Relaxed crystal structures

Al3BO6 (Pnma), relaxed in r2SCAN:
{"group": "Pnma", "cell": {"a": 9.513, "b": 8.102, "c": 4.288}, "sites": [["Al", "8d", 0.6253, 0.4344, 0.9868], ["Al", "4c", 0.9095, 0.25, 0.9703], ["B", "4c", 0.7158, 0.25, 0.4123], ["O", "4c", 0.7169, 0.25, 0.7479], ["O", "4c", 0.5741, 0.25, 0.2696], ["O", "8d", 0.787, 0.1052, 0.254], ["O", "8d", 0.9643, 0.083, 0.7302]]}

Al2SiO5 (C2/c), relaxed in r2SCAN:
{"group": "I2/a", "cell": {"a": 11.81, "b": 4.55, "c": 4.992, "beta": 102.16}, "sites": [["Si", "4a", 0, 0, 0], ["Al", "8f", 0.1818, 0.0074, 0.7482], ["O", "4e", 0.25, 0.3113, 0], ["O", "8f", 0.1489, 0.8477, 0.0742], ["O", "8f", 0.0426, 0.3135, 0.2228]]}

Al4SiO8 (P21/c), relaxed in r2SCAN:
{"group": "P2_1/c", "cell": {"a": 10.983, "b": 4.639, "c": 5.045, "beta": 122.86}, "sites": [["Si", "2a", 0, 0, 0], ["Al", "4e", 0.2269, 0.0023, 0.9252], ["Al", "4e", 0.3898, 0.4941, 0.0529], ["O", "4e", 0.0543, 0.3151, 0.2674], ["O", "4e", 0.1825, 0.8508, 0.2185], ["O", "4e", 0.3141, 0.3093, 0.2511], ["O", "4e", 0.4227, 0.8439, 0.2458]]}

Al4GeO8 (P21/c), relaxed in r2SCAN:
{"group": "P2_1/c", "cell": {"a": 11.131, "b": 4.706, "c": 5.118, "beta": 122.93}, "sites": [["Ge", "2a", 0, 0, 0], ["Al", "4e", 0.2354, 0.0022, 0.9345], ["Al", "4e", 0.3904, 0.4968, 0.0537], ["O", "4e", 0.0607, 0.3285, 0.2618], ["O", "4e", 0.1933, 0.8444, 0.2287], ["O", "4e", 0.3168, 0.3074, 0.2521], ["O", "4e", 0.4255, 0.8448, 0.2473]]}

GaAl5O9 (Cc), relaxed in r2SCAN:
{"group": "Cc", "cell": {"a": 8.313, "b": 14.392, "c": 5.162, "beta": 122.44}, "sites": [["Ga", "4a", 0.355, 0.9169, 0.065], ["Al", "4a", 0.351, 0.2506, 0.0499], ["Al", "4a", 0.3515, 0.5826, 0.051], ["Al", "4a", 0.1451, 0.9153, 0.4421], ["Al", "4a", 0.1475, 0.25, 0.4378], ["Al", "4a", 0.1486, 0.5846, 0.4385], ["O", "4a", 0.2396, 0.0181, 0.7433], ["O", "4a", 0.2477, 0.3524, 0.7407], ["O", "4a", 0.2467, 0.6853, 0.7402], ["O", "4a", 0.4027, 0.8657, 0.7355], ["O", "4a", 0.402, 0.203, 0.7448], ["O", "4a", 0.4021, 0.5329, 0.7439], ["O", "4a", 0.0906, 0.8632, 0.7356], ["O", "4a", 0.096, 0.1991, 0.743], ["O", "4a", 0.1025, 0.5303, 0.7456]]}

GaAl5O9 (C2/m), relaxed in r2SCAN:
{"group": "C2/m", "cell": {"a": 11.874, "b": 8.774, "c": 5.655, "beta": 104.13}, "sites": [["Ga", "4i", 0.0905, 0, 0.7951], ["Al", "8j", 0.0908, 0.3343, 0.7963], ["Al", "4i", 0.3428, 0, 0.6835], ["Al", "8j", 0.3405, 0.3318, 0.6822], ["O", "4i", 0.1636, 0, 0.1172], ["O", "8j", 0.1613, 0.3342, 0.1087], ["O", "4i", 0.4949, 0, 0.2568], ["O", "8j", 0.4985, 0.3275, 0.2585], ["O", "4i", 0.8239, 0, 0.4394], ["O", "8j", 0.8269, 0.3324, 0.4326]]}
